Relaxed structures: Zn(0001) on Nb2O5(100) (B-type pentoxide structure)

The metal film is strained to fit the substrate, and the learned potential PET-MAD placed it. DFT then relaxed the substrate's upper half and the film's two nearest planes, with the rest of the film rigid.

The substrate's slab alone (24 Nb and 60 O atoms), relaxed in r2SCAN+rVV10:
84
Lattice="4.8681 5.5486 0 -9.7362 5.5486 0 0 0 32.1068" pbc="T T F"
O 0.163 0.683 5.501
O -5.029 3.457 5.5
O -0.161 3.456 5.5
O -4.705 6.231 5.501
O 0.163 6.231 5.501
O -5.029 9.005 5.5
Nb -1.082 1.837 6.291
O -2.546 3.198 6.31
O 2.322 3.198 6.31
Nb -3.788 4.612 6.29
Nb 1.08 4.612 6.29
O -7.188 5.971 6.311
O -2.32 5.971 6.311
O 2.548 5.971 6.311
Nb -5.95 7.386 6.291
Nb -1.082 7.386 6.291
O -2.546 8.746 6.31
Nb -3.788 10.16 6.29
O -0.503 1.952 8.089
O -4.365 4.726 8.088
O 0.503 4.726 8.088
O -5.371 7.501 8.089
O -0.503 7.501 8.089
O -4.365 10.275 8.088
O -2.157 3.862 9.42
O 2.711 3.862 9.42
O -7.579 6.636 9.42
O -2.711 6.636 9.42
O 2.157 6.636 9.42
O -2.157 9.411 9.42
Nb -1.182 2.398 9.815
Nb -8.554 5.172 9.814
Nb -3.686 5.172 9.814
Nb 1.182 5.172 9.814
Nb -6.05 7.947 9.815
Nb -1.182 7.947 9.815
O -0.35 0.518 10.629
O -4.518 3.292 10.629
O 0.35 3.292 10.629
O -5.218 6.066 10.629
O -0.35 6.066 10.629
O -4.518 8.841 10.629
O -2.084 2.234 11.718
O -7.652 5.008 11.718
O -2.784 5.008 11.718
O 2.084 5.008 11.718
O -6.952 7.783 11.718
O -2.084 7.783 11.718
Nb -3.616 3.128 12.534
Nb 1.252 3.127 12.534
Nb -6.12 5.901 12.532
Nb -1.251 5.901 12.532
Nb 3.617 5.901 12.532
Nb -3.616 8.676 12.534
O 0.278 1.663 12.927
O -5.146 4.437 12.926
O -0.277 4.437 12.926
O -4.59 7.211 12.927
O 0.278 7.211 12.927
O -5.146 9.985 12.926
O -2.937 3.573 14.26
O 1.931 3.573 14.26
O -6.801 6.347 14.257
O -1.932 6.347 14.257
O 2.936 6.347 14.257
O -2.937 9.122 14.26
O -0.123 2.329 16.036
O -4.764 5.1 16.039
O 0.104 5.1 16.039
O -4.991 7.878 16.036
O -0.123 7.878 16.036
O -4.764 10.649 16.039
Nb -1.352 0.912 16.055
Nb -3.515 3.685 16.059
Nb 1.353 3.685 16.059
Nb -6.22 6.461 16.055
Nb -1.352 6.461 16.055
Nb -3.515 9.234 16.059
O -2.605 2.067 16.845
O -7.15 4.843 16.85
O -2.282 4.843 16.85
O 2.586 4.843 16.85
O -7.473 7.615 16.845
O -2.605 7.615 16.845

The strained film alone (52 Zn atoms), relaxed in r2SCAN+rVV10:
52
Lattice="4.8681 5.5486 0 -9.7362 5.5486 0 0 0 32.1068" pbc="T T F"
Zn -2.403 2.159 19.303
Zn 0.218 2.586 19.303
Zn -6.522 3.866 19.303
Zn -3.901 4.293 19.303
Zn -1.28 4.72 19.303
Zn 1.342 5.146 19.303
Zn 3.963 5.573 19.303
Zn -8.02 6 19.303
Zn -5.399 6.427 19.303
Zn -2.777 6.854 19.303
Zn -0.156 7.28 19.303
Zn -6.897 8.561 19.303
Zn -4.275 8.988 19.303
Zn -1.03 1.568 21.617
Zn 1.592 1.995 21.617
Zn -5.149 3.276 21.617
Zn -2.528 3.702 21.617
Zn 0.094 4.129 21.617
Zn 2.715 4.556 21.617
Zn -6.647 5.41 21.617
Zn -4.026 5.837 21.617
Zn -1.404 6.263 21.617
Zn 1.217 6.69 21.617
Zn -5.523 7.971 21.617
Zn -2.902 8.397 21.617
Zn -4.4 10.531 21.617
Zn -2.402 2.15 23.875
Zn 0.219 2.576 23.875
Zn -6.521 3.857 23.875
Zn -3.9 4.284 23.875
Zn -1.278 4.711 23.875
Zn 1.343 5.137 23.875
Zn 3.964 5.564 23.875
Zn -8.019 5.991 23.875
Zn -5.398 6.418 23.875
Zn -2.776 6.845 23.875
Zn -0.155 7.271 23.875
Zn -6.896 8.552 23.875
Zn -4.274 8.979 23.875
Zn -1.029 1.581 26.245
Zn 1.593 2.007 26.245
Zn -5.148 3.288 26.245
Zn -2.527 3.715 26.245
Zn 0.095 4.141 26.245
Zn 2.716 4.568 26.245
Zn -6.646 5.422 26.245
Zn -4.024 5.849 26.245
Zn -1.403 6.275 26.245
Zn 1.218 6.702 26.245
Zn -5.522 7.983 26.245
Zn -2.901 8.41 26.245
Zn -4.399 10.544 26.245
